Relaxed structures: MgS0.25Se0.625Te0.125/Hg0.5625Cd0.4375S0.5625Se0.4375 on InP(001)

Each layer is strained to the substrate's lattice, and an alloy is one quasirandom cell.

Bulk Hg0.5625Cd0.4375S0.5625Se0.4375, strained in its (001) plane (7 Cd, 9 Hg, 9 S and 7 Se atoms), relaxed in r2SCAN+rVV10:
32
Lattice="8.3226 0 0 0 8.3226 0 0 0 12.333" pbc="T T T"
Hg 0.053 4.161 0.696
Cd 0.056 8.315 0.69
Cd 4.105 0.071 0.764
Cd 4.101 4.099 0.76
S 2.056 0.046 2.266
Se 6.265 0.054 2.261
S 2.074 4.118 2.275
Se 6.248 4.122 2.278
Hg 2.09 6.242 3.682
Cd 2.026 2.086 3.799
Hg 6.222 6.259 3.844
Cd 6.307 2.081 3.947
S 0.049 2.11 5.389
Se 4.125 2.078 5.399
Se 0.044 6.222 5.398
Se 4.107 6.23 5.426
Hg 0.06 0.063 6.913
Cd 4.09 0.002 7.008
Hg 8.317 4.109 7.002
Hg 4.172 4.148 7.073
S 2.063 0.046 8.517
Se 6.255 0.014 8.501
S 2.059 4.129 8.526
S 6.267 4.121 8.533
Hg 2.04 6.252 9.931
Cd 2.071 2.087 10.027
Hg 6.311 6.182 10.049
Hg 6.233 2.107 10.144
S 0.041 2.066 11.549
S 4.105 2.087 11.552
S 0.047 6.244 11.558
Se 4.136 6.244 11.573

A superlattice of the two layers (12 Cd, 12 Hg, 24 Mg, 19 S, 25 Se and 4 Te atoms), relaxed in r2SCAN:
96
Lattice="8.3226 0 0 0 8.3226 0 0 0 36.4029" pbc="T T T"
Mg 4.277 4.117 0.694
Mg 8.218 4.082 0.659
Mg 0.007 0.081 0.897
Mg 4.158 0.08 0.94
S 2.078 0.072 2.28
S 6.247 0.064 2.271
Te 2.078 4.104 2.276
Se 6.253 4.101 2.29
Mg 6.153 6.317 3.593
Mg 2.185 6.419 3.688
Mg 6.306 1.999 3.809
Mg 2.016 1.915 3.898
Se 4.188 6.29 5.245
Se 4.177 2.038 5.269
S 8.308 2.031 5.286
Te 8.307 6.28 5.263
Mg 4.158 4.166 6.695
Mg 4.107 0.001 6.8
Mg 0.002 3.995 6.752
Mg 0.058 0.155 6.855
S 2.095 0.026 8.226
Se 6.23 0.021 8.211
Se 2.094 4.143 8.229
Se 6.228 4.143 8.223
Mg 2.074 6.315 9.634
Mg 2.095 2.015 9.671
Mg 6.232 2.06 9.703
Mg 6.247 6.266 9.67
Se 0 6.305 11.149
Se 0.001 2.015 11.155
Se 4.162 2.026 11.156
Se 4.16 6.313 11.15
Mg 4.254 4.159 12.519
Mg 8.229 4.163 12.526
Mg 4.166 0.029 12.743
Mg 8.315 8.318 12.757
S 2.088 0.037 14.093
S 6.231 0.025 14.11
Te 2.084 4.128 14.142
Se 6.237 4.123 14.117
Mg 6.126 6.301 15.465
Mg 6.3 2.001 15.619
Mg 2.21 6.431 15.564
Mg 2.007 1.891 15.711
Se 4.17 2.02 17.062
S 8.298 2.003 17.053
Se 4.19 6.287 17.128
Te 8.306 6.332 17.11
Hg 0.034 4.056 18.644
Cd 4.109 4.124 18.652
Cd 4.135 0.027 18.782
Cd 0.021 0.17 18.832
S 2.089 4.083 20.208
Se 6.224 4.083 20.246
S 2.089 0.065 20.293
Se 6.228 0.069 20.36
Hg 2.067 6.198 21.641
Cd 2.06 2.111 21.823
Hg 6.237 6.195 21.843
Cd 6.271 2.119 22.006
S 0.054 2.117 23.393
Se 0.055 6.209 23.398
Se 4.095 6.218 23.404
Se 4.111 2.088 23.468
Hg 0.056 0.059 24.911
Hg 8.316 4.106 25.022
Cd 4.089 8.292 25.022
Hg 4.176 4.183 25.106
S 2.058 0.041 26.532
Se 6.258 0.008 26.521
S 2.057 4.13 26.543
S 6.271 4.124 26.562
Cd 2.074 2.087 28.042
Hg 2.044 6.249 27.95
Hg 6.308 6.185 28.087
Hg 6.231 2.099 28.172
S 0.049 2.085 29.577
S 4.098 2.105 29.587
S 0.056 6.224 29.579
Se 4.127 6.219 29.604
Cd 0.091 8.309 31.013
Cd 4.074 0.066 31.097
Hg 0.06 4.166 31.091
Cd 4.084 4.096 31.167
Se 6.271 0.022 32.535
S 2.052 0.029 32.63
S 2.064 4.129 32.706
Se 6.251 4.141 32.669
Hg 2.08 6.263 34.127
Cd 1.997 2.05 34.182
Cd 6.332 2.014 34.221
Hg 6.228 6.308 34.209
Se 4.161 2.022 35.698
S 0.005 2.014 35.781
Se 0.011 6.301 35.818
Se 4.142 6.318 35.832
